Relaxed crystal structures

PbSnO3 (Imma), relaxed in r2SCAN:
{"group": "Imma", "cell": {"a": 5.758, "b": 8.073, "c": 5.81}, "sites": [["Pb", "4e", 0, 0.25, 0.4849], ["Sn", "4a", 0, 0, 0], ["O", "4e", 0, 0.25, 0.933], ["O", "8g", 0.25, 0.0415, 0.25]]}

PbSnO3 (Ima2), relaxed in r2SCAN:
{"group": "Ima2", "cell": {"a": 8.101, "b": 5.81, "c": 5.783}, "sites": [["Pb", "4b", 0.25, 0.4888, 0.035], ["Sn", "4a", 0, 0, 0.0036], ["O", "4b", 0.25, 0.9414, 0.9726], ["O", "8c", 0.0353, 0.2585, 0.2385]]}

RaSnO3 (Pm-3m), relaxed in r2SCAN:
{"group": "Pm-3m", "cell": {"a": 4.181}, "sites": [["Ra", "1b", 0.5, 0.5, 0.5], ["Sn", "1a", 0, 0, 0], ["O", "3d", 0.5, 0, 0]]}

Tl2Sn2O7 (Fd-3m), relaxed in HSEsol:
{"group": "Fd-3m", "origin": 2, "cell": {"a": 10.289}, "sites": [["Tl", "16d", 0.5, 0.5, 0.5], ["Sn", "16c", 0, 0, 0], ["O", "48f", 0.3366, 0.125, 0.125], ["O", "8b", 0.375, 0.375, 0.375]]}

Tl4Sn3O12 (P-1), relaxed in r2SCAN:
{"group": "P-1", "cell": {"a": 6.299, "b": 6.487, "c": 12.673, "alpha": 99.1, "beta": 98.93, "gamma": 99.22}, "sites": [["Tl", "2i", 0.1119, 0.1308, 0.4039], ["Tl", "2i", 0.1872, 0.3874, 0.685], ["Tl", "2i", 0.2142, 0.3992, 0.1871], ["Tl", "2i", 0.3594, 0.6909, 0.9505], ["Sn", "2i", 0.0982, 0.1335, 0.9043], ["Sn", "2i", 0.3606, 0.6738, 0.45], ["Sn", "2i", 0.4912, 0.9924, 0.7458], ["O", "2i", 0.0721, 0.4042, 0.8438], ["O", "2i", 0.0845, 0.8456, 0.9645], ["O", "2i", 0.0949, 0.8142, 0.4591], ["O", "2i", 0.1119, 0.4298, 0.3434], ["O", "2i", 0.1892, 0.0352, 0.1995], ["O", "2i", 0.1774, 0.0455, 0.7107], ["O", "2i", 0.3074, 0.3953, 0.0341], ["O", "2i", 0.3352, 0.4305, 0.5425], ["O", "2i", 0.4207, 0.7161, 0.2972], ["O", "2i", 0.4134, 0.6883, 0.7773], ["O", "2i", 0.424, 0.1015, 0.8982], ["O", "2i", 0.469, 0.1186, 0.4122]]}

Pb3SnO6 (R3), relaxed in r2SCAN:
{"group": "R3", "cell": {"a": 5.905, "c": 14.401}, "sites": [["Pb", "3a", 0, 0, 0.28], ["Pb", "3a", 0, 0, 0.7793], ["Pb", "3a", 0, 0, 0.5123], ["Sn", "3a", 0, 0, 0.0103], ["O", "9b", 0.4508, 0.0311, 0.2474], ["O", "9b", 0.5677, 1.0122, 0.7443]]}

Cd3In2Sn3O12 (P21/m), relaxed in r2SCAN:
{"group": "P2_1/m", "cell": {"a": 7.83, "b": 7.953, "c": 7.851, "beta": 91.8}, "sites": [["In", "2a", 0, 0, 0], ["Sn", "2b", 0.5, 0, 0], ["Sn", "2c", 0, 0, 0.5], ["Sn", "2d", 0.5, 0, 0.5], ["In", "2e", 0.7681, 0.25, 0.205], ["Cd", "2e", 0.2675, 0.25, 0.7236], ["Cd", "2e", 0.2712, 0.25, 0.2328], ["Cd", "2e", 0.7859, 0.25, 0.7316], ["O", "2e", 0.0198, 0.25, 0.0971], ["O", "2e", 0.5264, 0.25, 0.5876], ["O", "2e", 0.4084, 0.25, 0.9782], ["O", "2e", 0.9079, 0.25, 0.4496], ["O", "4f", 0.2504, 0.0549, 0.435], ["O", "4f", 0.7386, 0.0757, 0.9574], ["O", "4f", 0.0521, 0.0691, 0.7419], ["O", "4f", 0.5677, 0.0648, 0.2543]]}

Cd5In2Sn5O18 (P21/m), relaxed in r2SCAN:
{"group": "P2_1/m", "cell": {"a": 12.268, "b": 7.938, "c": 7.846, "beta": 73.06}, "sites": [["In", "2a", 0, 0, 0], ["Sn", "2c", 0, 0, 0.5], ["Sn", "4f", 0.3366, -0.0009, 0.8307], ["Sn", "4f", 0.3308, -0.0015, 0.3315], ["In", "2e", 0.8453, 0.25, 0.2814], ["Cd", "2e", 0.178, 0.25, 0.634], ["Cd", "2e", 0.185, 0.25, 0.1371], ["Cd", "2e", 0.858, 0.25, 0.8065], ["Cd", "2e", 0.5122, 0.25, 0.9665], ["Cd", "2e", 0.5148, 0.25, 0.4747], ["O", "2e", 0.0159, 0.25, 0.0892], ["O", "2e", 0.9371, 0.25, 0.4803], ["O", "2e", 0.349, 0.25, 0.4066], ["O", "2e", 0.2816, 0.25, 0.829], ["O", "2e", 0.6867, 0.25, 0.7447], ["O", "2e", 0.6052, 0.25, 0.1742], ["O", "4f", 0.1653, 0.0568, 0.3524], ["O", "4f", 0.825, 0.0752, 0.0503], ["O", "4f", 0.0342, 0.0701, 0.7251], ["O", "4f", 0.7092, 0.0654, 0.401], ["O", "4f", 0.3721, 0.0588, 0.0646], ["O", "4f", 0.5007, 0.0586, 0.6903]]}

TiSn3O8 (Pmm2), relaxed in r2SCAN:
{"group": "Pmm2", "cell": {"a": 6.662, "b": 6.712, "c": 3.15}, "sites": [["Ti", "1a", 0, 0, 0.04], ["Sn", "1d", 0.5, 0.5, -0.0238], ["Sn", "1c", 0.5, 0, 0.4803], ["Sn", "1b", 0, 0.5, 0.4736], ["O", "2e", 0.2976, 0, -0.0201], ["O", "2f", 0.1946, 0.5, -0.0266], ["O", "2g", 0, 0.1883, 0.4719], ["O", "2h", 0.5, 0.3049, 0.4764]]}

Tl3InSn3O12 (P-1), relaxed in r2SCAN:
{"group": "P-1", "cell": {"a": 6.274, "b": 6.466, "c": 12.553, "alpha": 99.2, "beta": 98.84, "gamma": 99.4}, "sites": [["Tl", "2i", 0.1113, 0.1284, 0.4014], ["Tl", "2i", 0.1919, 0.3905, 0.6872], ["Tl", "2i", 0.2096, 0.3978, 0.1851], ["In", "2i", 0.3553, 0.6812, 0.9521], ["Sn", "2i", 0.104, 0.1328, 0.9056], ["Sn", "2i", 0.3597, 0.6748, 0.4501], ["Sn", "2i", 0.4932, 0.9946, 0.7506], ["O", "2i", 0.0803, 0.4094, 0.8478], ["O", "2i", 0.089, 0.8421, 0.9646], ["O", "2i", 0.0932, 0.8157, 0.4587], ["O", "2i", 0.1093, 0.4294, 0.3433], ["O", "2i", 0.1874, 0.0352, 0.1989], ["O", "2i", 0.1784, 0.0481, 0.718], ["O", "2i", 0.3159, 0.4049, 0.0353], ["O", "2i", 0.3359, 0.4304, 0.5431], ["O", "2i", 0.4204, 0.7144, 0.2958], ["O", "2i", 0.4087, 0.6948, 0.7862], ["O", "2i", 0.4367, 0.1115, 0.9054], ["O", "2i", 0.4715, 0.1184, 0.4101]]}

Tl3InSn3O12 (P-1), relaxed in HSEsol:
{"group": "P-1", "cell": {"a": 6.199, "b": 6.386, "c": 12.425, "alpha": 99.21, "beta": 98.91, "gamma": 99.35}, "sites": [["Tl", "2i", 0.1099, 0.1292, 0.402], ["Tl", "2i", 0.1914, 0.3908, 0.6868], ["Tl", "2i", 0.2087, 0.3978, 0.1851], ["In", "2i", 0.3559, 0.6811, 0.9518], ["Sn", "2i", 0.1038, 0.134, 0.9062], ["Sn", "2i", 0.3595, 0.6749, 0.45], ["Sn", "2i", 0.4938, 0.9946, 0.7503], ["O", "2i", 0.0799, 0.4098, 0.8469], ["O", "2i", 0.0892, 0.8419, 0.9648], ["O", "2i", 0.0927, 0.8162, 0.4591], ["O", "2i", 0.1081, 0.4287, 0.343], ["O", "2i", 0.1859, 0.037, 0.1988], ["O", "2i", 0.1791, 0.0501, 0.7159], ["O", "2i", 0.3148, 0.4054, 0.0356], ["O", "2i", 0.3352, 0.4307, 0.5434], ["O", "2i", 0.4186, 0.7129, 0.2954], ["O", "2i", 0.4094, 0.6936, 0.7858], ["O", "2i", 0.4354, 0.1114, 0.905], ["O", "2i", 0.4682, 0.1182, 0.4102]]}
